Relaxed surfaces of Zr3N8Sc4Rb (R-3m)

Miller indices refer to the conventional cell with roughly a = 3.2 Å, c = 67.1 Å. A slab's termination, or an adsorbate's site, needn't be the most stable one. Unless it was free, the lattice is the bulk crystal's, which may come from another functional.

A (1 0 -1 13) slab (40 N, 5 Rb, 20 Sc and 15 Zr atoms), relaxed in r2SCAN with the first 28 atoms held:
80
Lattice="3.2385 0 0 -1.6192 25.4816 0 0 0 28.0382" pbc="T T F"
Rb 1.619 9.397 11.849
Zr 1.619 13.175 11.926
N 0 6.937 12.12
N 0 14.895 12.056
Sc 1.619 16.459 12.271
N 0 18.045 12.474
Sc 1.619 19.601 12.693
N 0 21.217 12.88
Zr 1.619 22.806 13.081
N 0 24.396 13.282
Sc 0 0.53 13.469
N 1.619 2.086 13.688
Sc 0 3.672 13.891
N 1.619 13.194 14.043
N 1.619 5.237 14.106
Zr 0 6.956 14.237
Rb 0 10.734 14.314
Zr 0 14.513 14.391
N 1.619 16.232 14.521
N 1.619 8.275 14.585
Sc 0 17.797 14.736
N 1.619 19.383 14.939
Sc 0 20.939 15.158
N 1.619 22.554 15.345
Zr 0 24.144 15.546
N 0 0.252 15.747
Sc 1.619 1.867 15.934
N 0 3.424 16.153
N 0 18.95 8.115
Zr 1.619 20.139 8.222
N 0 21.908 8.496
Rb 0 8.176 8.638
Sc 1.619 23.408 8.69
N 0 24.958 8.885
Sc 0 0.992 9.1
N 1.619 10.555 9.131
N 1.619 2.548 9.242
Zr 0 4.156 9.458
Zr 0 11.775 9.491
N 1.619 5.503 9.578
N 1.619 13.632 9.705
Sc 0 15.055 9.899
N 1.619 16.708 10.134
Sc 0 18.12 10.084
N 1.619 19.982 10.403
Zr 0 21.48 10.631
N 1.619 23.088 10.846
Sc 0 24.692 11.07
N 0 0.774 11.254
Sc 1.619 2.315 11.478
N 0 3.919 11.571
N 0 11.84 11.592
Zr 1.619 5.698 11.711
Sc 1.619 5.046 16.325
N 0 6.576 16.553
N 0 14.537 16.555
Zr 1.619 8.352 16.731
Zr 1.619 15.779 16.903
Rb 1.619 12.13 16.988
N 0 9.656 17.108
N 0 17.557 17.07
Sc 1.619 19.162 17.131
N 0 20.7 17.383
Sc 1.619 22.301 17.529
N 0 23.889 17.808
Zr 0 0.119 18
N 1.619 1.556 18.134
Sc 0 3.28 18.298
N 1.619 4.683 18.495
Sc 0 6.384 18.702
N 1.619 7.798 18.939
N 1.619 15.976 19.08
Zr 0 9.66 19.219
Zr 0 17.305 19.168
N 1.619 18.955 19.403
Sc 0 20.426 19.499
N 1.619 10.865 19.61
N 1.619 22.057 19.77
Sc 0 23.418 19.886
Rb 0 13.325 20.055
